Relaxed structures from a DFT study of the aqueous cleavage of the In-N bond of In(OH)2(H2O)-NHIn(OH)2(H2O) (a cluster model of InN) by HF; 3 further explicit waters

They can include metastable forms and fragments. Learned potentials proposed many of the starting structures.

The reactants' complex (1 F, 16 H, 2 In, 1 N and 9 O atoms, singlet), relaxed in B3LYP-D4 in a continuum of water:
29
pbc="F F F"
O 2.28 -0.467 0.814
In 1.147 -0.618 -1.023
O 2.7 -1.252 -2.211
O 0.823 1.562 -0.819
N -0.515 -1.596 -0.028
In -1.566 -0.251 1.321
O -2.754 -0.81 2.901
O -1.149 1.739 0.819
O -3.38 -0.162 -0.038
F -2.57 0.159 -2.346
O 3.01 2.082 0.738
O 0.38 -0.279 2.554
O -0.213 -0.411 -2.844
H 2.893 -1.207 0.936
H 2.365 -1.45 -3.098
H 1.598 1.94 -0.329
H 0.016 1.702 -0.197
H -0.154 -2.392 0.505
H -2.192 -1.028 3.66
H -1.93 2.16 0.428
H -3.919 -0.968 -0.011
H -3.071 -0.044 -1.017
H -1.172 -1.984 -0.711
H 2.912 1.092 0.832
H 3.838 2.215 0.252
H 0.505 0.523 3.085
H 1.193 -0.348 1.937
H -1.191 -0.156 -2.638
H 0.115 0.249 -3.474

The products' complex (1 F, 16 H, 2 In, 1 N and 9 O atoms, singlet), relaxed in B3LYP-D4 in a continuum of water:
29
pbc="F F F"
O -1.357 -0.191 2.318
In 0.659 -0.645 2.113
O 1.687 -1.41 3.712
O 0.785 -1.921 0.466
N 1.424 1.278 1.369
In -1.14 1.088 -1.436
O 0.475 -0.394 -1.615
O -2.27 -0.351 -0.131
O -0.91 2.388 0.163
F 0.127 2.354 -2.597
O -2.585 0.837 -2.88
O -1.5 -2.921 -0.528
O 2.496 1.337 -2.155
H -1.795 -0.823 2.909
H 1.568 -0.826 4.477
H -1.533 2.146 0.864
H 1.597 -2.451 0.463
H 1.822 1.86 2.111
H 0.63 -0.998 -0.816
H -1.969 -0.272 0.833
H 2.148 1.148 0.656
H 0.627 1.792 0.929
H 1.332 0.069 -1.8
H -2.346 1.355 -3.664
H -1.936 -3.527 0.09
H -2.097 -1.302 -0.361
H -0.63 -2.69 -0.103
H 2.988 1.197 -2.977
H 1.701 1.874 -2.41

An intermediate (1 F, 16 H, 2 In, 1 N and 9 O atoms, singlet), relaxed in B3LYP-D4 in a continuum of water:
29
pbc="F F F"
O -1.107 2.655 3.519
In -0.734 1.113 2.22
O -0.413 -0.768 3.087
O -2.201 0.79 0.747
N 0.918 1.271 0.851
In 1.295 -0.507 -0.398
O -0.933 -1.155 -0.45
O 1.445 -1.708 1.547
O 0.706 0.75 -2.202
F 3.347 -0.08 -0.473
O 1.513 -2.234 -1.585
O 0.605 -1.364 -3.913
O -1.597 1.99 -1.578
H -1.724 2.351 4.203
H -0.178 -0.689 4.024
H -0.155 1.223 -2.023
H -3.106 0.718 1.083
H 0.773 2.073 0.231
H -1.538 -0.486 0.001
H 0.727 -1.421 2.214
H 1.781 1.472 1.364
H 0.545 0.121 -2.951
H -1.061 -1.992 0.023
H 2.453 -2.459 -1.654
H -0.27 -1.749 -4.072
H 1.317 -2.657 1.394
H 0.947 -1.814 -3.08
H -1.88 1.619 -0.698
H -1.475 2.939 -1.43
